Relaxed structures: Fm-3m MgSe(100) on F-43m SiGe(110)

6 cells of MgSe(100) on 4 of SiGe(110), with [001] along [001]; the film is strained by +1.5% and −4.3% in the plane and +1.2% along its normal. The learned potential PET-MAD placed the film on the substrate, for up to three pairs of terminations. DFT then relaxed up to 6 Å on each side of the interface, with the rest of the substrate held and the rest of the film rigid, and the same atoms of each slab alone.

The interface (48 Ge, 8 H, 42 Mg, 42 Se and 48 Si atoms), relaxed in r2SCAN+rVV10:
188
Lattice="0 5.5305 0 -15.6426 0 0 0 0 56" pbc="T T F"
H -15.629 0.519 6.932
H -11.718 0.519 6.932
H -7.807 0.519 6.932
H -3.897 0.519 6.932
H -13.681 3.64 6.902
H -9.77 3.64 6.902
H -5.859 3.64 6.902
H -1.949 3.64 6.902
Si -15.635 1.399 8.139
Si -11.725 1.399 8.139
Si -7.814 1.399 8.139
Si -3.903 1.399 8.139
Ge -13.68 2.748 8.154
Ge -9.769 2.748 8.154
Ge -5.858 2.748 8.154
Ge -1.948 2.748 8.154
Ge -15.635 0.002 10.074
Ge -11.725 0.002 10.074
Ge -7.814 0.002 10.074
Ge -3.903 0.002 10.074
Si -13.681 4.153 10.073
Si -9.771 4.153 10.073
Si -5.86 4.153 10.073
Si -1.95 4.153 10.073
Si -15.64 1.384 12.027
Si -11.729 1.384 12.027
Si -7.819 1.384 12.027
Si -3.908 1.384 12.027
Ge -13.683 2.767 12.029
Ge -9.773 2.767 12.029
Ge -5.862 2.767 12.029
Ge -1.952 2.767 12.029
Ge -11.732 0 13.983
Ge -7.821 0 13.983
Ge -3.911 0 13.983
Ge 0 0 13.983
Si -13.687 4.148 13.983
Si -9.777 4.148 13.983
Si -5.866 4.148 13.983
Si -1.955 4.148 13.983
Si -11.732 1.383 15.938
Si -7.821 1.383 15.938
Si -3.911 1.383 15.938
Si 0 1.383 15.938
Ge -13.687 2.765 15.938
Ge -9.777 2.765 15.938
Ge -5.866 2.765 15.938
Ge -1.955 2.765 15.938
Ge -11.732 0 17.893
Ge -7.821 0 17.893
Ge -3.911 0 17.893
Ge 0 0 17.893
Si -13.687 4.148 17.893
Si -9.777 4.148 17.893
Si -5.866 4.148 17.893
Si -1.955 4.148 17.893
Si -11.732 1.383 19.849
Si -7.821 1.383 19.849
Si -3.911 1.383 19.849
Si 0 1.383 19.849
Ge -13.687 2.765 19.849
Ge -9.777 2.765 19.849
Ge -5.866 2.765 19.849
Ge -1.955 2.765 19.849
Ge -11.732 0 21.804
Ge -7.821 0 21.804
Ge -3.911 0 21.804
Ge 0 0 21.804
Si -13.687 4.148 21.804
Si -9.777 4.148 21.804
Si -5.866 4.148 21.804
Si -1.955 4.148 21.804
Si -11.732 1.383 23.759
Si -7.821 1.383 23.759
Si -3.911 1.383 23.759
Si 0 1.383 23.759
Ge -13.687 2.765 23.759
Ge -9.777 2.765 23.759
Ge -5.866 2.765 23.759
Ge -1.955 2.765 23.759
Ge -7.821 0.037 25.742
Si -13.689 4.137 25.735
Si -1.953 4.137 25.735
Si -9.752 4.155 25.715
Si -5.89 4.155 25.715
Ge -11.719 5.512 25.69
Ge -3.923 5.512 25.69
Ge 0 5.513 25.721
Si -11.686 1.394 27.597
Si -3.955 1.394 27.596
Si 0.001 1.334 27.712
Si -7.821 1.403 27.739
Ge -13.676 2.69 27.672
Ge -1.964 2.691 27.672
Ge -9.768 2.828 27.708
Ge -5.873 2.828 27.708
Si -13.491 4.197 29.518
Si -2.152 4.197 29.518
Ge -11.724 0.227 29.629
Ge -3.919 0.227 29.628
Ge 0 5.296 29.572
Ge -7.821 0.012 29.721
Si -9.848 4.222 29.674
Si -5.794 4.223 29.673
Se -13.149 3.417 31.79
Se -2.497 3.417 31.79
Se -0.001 0.692 31.908
Mg -12.849 0.728 32.068
Mg -2.797 0.728 32.069
Mg -10.307 3.452 32.275
Mg -5.339 3.453 32.275
Mg -7.823 0.732 32.45
Mg -0.002 3.52 32.475
Se -10.405 0.759 32.749
Se -5.241 0.76 32.749
Se -7.823 3.465 32.764
Se -13.135 0.737 35.123
Se -2.514 0.737 35.123
Se -0.003 3.485 35.104
Mg -10.415 0.744 35.31
Mg -5.234 0.744 35.31
Se -10.514 3.509 35.321
Mg -7.824 3.489 35.321
Se -5.135 3.509 35.321
Se -7.824 0.723 35.439
Mg -0.003 0.719 35.412
Mg -13.026 3.506 35.422
Mg -2.623 3.506 35.422
Mg -13.039 0.732 38.067
Se -10.432 0.732 38.067
Mg -7.825 0.732 38.067
Se -5.218 0.732 38.067
Mg -2.611 0.732 38.067
Se -0.004 0.732 38.067
Se -13.039 3.497 38.067
Mg -10.432 3.497 38.067
Se -7.825 3.497 38.067
Mg -5.218 3.497 38.067
Se -2.611 3.497 38.067
Mg -0.004 3.497 38.067
Se -13.039 0.732 40.825
Mg -10.432 0.732 40.825
Se -7.825 0.732 40.825
Mg -5.218 0.732 40.825
Se -2.611 0.732 40.825
Mg -0.004 0.732 40.825
Mg -13.039 3.497 40.825
Se -10.432 3.497 40.825
Mg -7.825 3.497 40.825
Se -5.218 3.497 40.825
Mg -2.611 3.497 40.825
Se -0.004 3.497 40.825
Mg -13.039 0.732 43.582
Se -10.432 0.732 43.582
Mg -7.825 0.732 43.582
Se -5.218 0.732 43.582
Mg -2.611 0.732 43.582
Se -0.004 0.732 43.582
Se -13.039 3.497 43.582
Mg -10.432 3.497 43.582
Se -7.825 3.497 43.582
Mg -5.218 3.497 43.582
Se -2.611 3.497 43.582
Mg -0.004 3.497 43.582
Se -13.039 0.729 46.294
Se -7.825 0.729 46.294
Se -2.61 0.729 46.294
Se -10.432 3.495 46.294
Se -5.218 3.495 46.294
Se -0.003 3.495 46.294
Mg -10.432 0.735 46.412
Mg -5.217 0.735 46.412
Mg -0.003 0.735 46.412
Mg -13.039 3.501 46.412
Mg -7.824 3.501 46.412
Mg -2.61 3.501 46.412
Mg -13.043 0.731 48.939
Mg -7.828 0.731 48.939
Mg -2.614 0.731 48.939
Mg -10.436 3.497 48.939
Mg -5.221 3.497 48.939
Mg -0.007 3.497 48.939
Se -10.435 0.727 49.168
Se -5.221 0.727 49.168
Se -0.007 0.727 49.168
Se -13.042 3.492 49.168
Se -7.828 3.492 49.168
Se -2.614 3.492 49.168

The strained slab of Fm-3m MgSe(100) alone (42 Mg and 42 Se atoms), relaxed in r2SCAN+rVV10:
84
Lattice="0 5.5305 0 -15.6426 0 0 0 0 30.24" pbc="T T F"
Se -10.434 0.728 6.754
Se -5.22 0.728 6.754
Se -0.006 0.728 6.754
Se -13.041 3.493 6.754
Se -7.827 3.493 6.754
Se -2.613 3.493 6.754
Mg -13.042 0.729 7.005
Mg -7.827 0.729 7.005
Mg -2.613 0.729 7.005
Mg -10.434 3.494 7.005
Mg -5.22 3.494 7.005
Mg -0.006 3.494 7.005
Mg -10.434 0.729 9.533
Mg -5.22 0.729 9.533
Mg -0.006 0.729 9.533
Mg -13.041 3.494 9.533
Mg -7.827 3.494 9.533
Mg -2.613 3.494 9.533
Se -13.041 0.728 9.636
Se -7.827 0.728 9.636
Se -2.613 0.728 9.636
Se -10.434 3.493 9.636
Se -5.22 3.493 9.636
Se -0.006 3.493 9.636
Mg -13.041 0.729 12.362
Se -10.434 0.729 12.362
Mg -7.827 0.729 12.362
Se -5.219 0.729 12.362
Mg -2.612 0.729 12.362
Se -0.005 0.729 12.362
Se -13.041 3.494 12.362
Mg -10.434 3.494 12.362
Se -7.827 3.494 12.362
Mg -5.219 3.494 12.362
Se -2.612 3.494 12.362
Mg -0.005 3.494 12.362
Se -13.041 0.729 15.12
Mg -10.434 0.729 15.12
Se -7.827 0.729 15.12
Mg -5.219 0.729 15.12
Se -2.612 0.729 15.12
Mg -0.005 0.729 15.12
Mg -13.041 3.494 15.12
Se -10.434 3.494 15.12
Mg -7.827 3.494 15.12
Se -5.219 3.494 15.12
Mg -2.612 3.494 15.12
Se -0.005 3.494 15.12
Mg -13.041 0.729 17.877
Se -10.434 0.729 17.877
Mg -7.827 0.729 17.877
Se -5.219 0.729 17.877
Mg -2.612 0.729 17.877
Se -0.005 0.729 17.877
Se -13.041 3.494 17.877
Mg -10.434 3.494 17.877
Se -7.827 3.494 17.877
Mg -5.219 3.494 17.877
Se -2.612 3.494 17.877
Mg -0.005 3.494 17.877
Se -13.04 0.727 20.589
Se -7.826 0.727 20.589
Se -2.612 0.727 20.589
Se -10.433 3.492 20.589
Se -5.219 3.492 20.589
Se -0.005 3.492 20.589
Mg -10.433 0.732 20.707
Mg -5.219 0.732 20.707
Mg -0.005 0.732 20.707
Mg -13.04 3.498 20.707
Mg -7.826 3.498 20.707
Mg -2.612 3.498 20.707
Mg -13.044 0.729 23.234
Mg -7.83 0.729 23.234
Mg -2.616 0.729 23.234
Mg -10.437 3.494 23.234
Mg -5.223 3.494 23.234
Mg -0.009 3.494 23.234
Se -10.436 0.724 23.463
Se -5.222 0.724 23.463
Se -0.008 0.724 23.463
Se -13.043 3.489 23.463
Se -7.829 3.489 23.463
Se -2.615 3.489 23.463
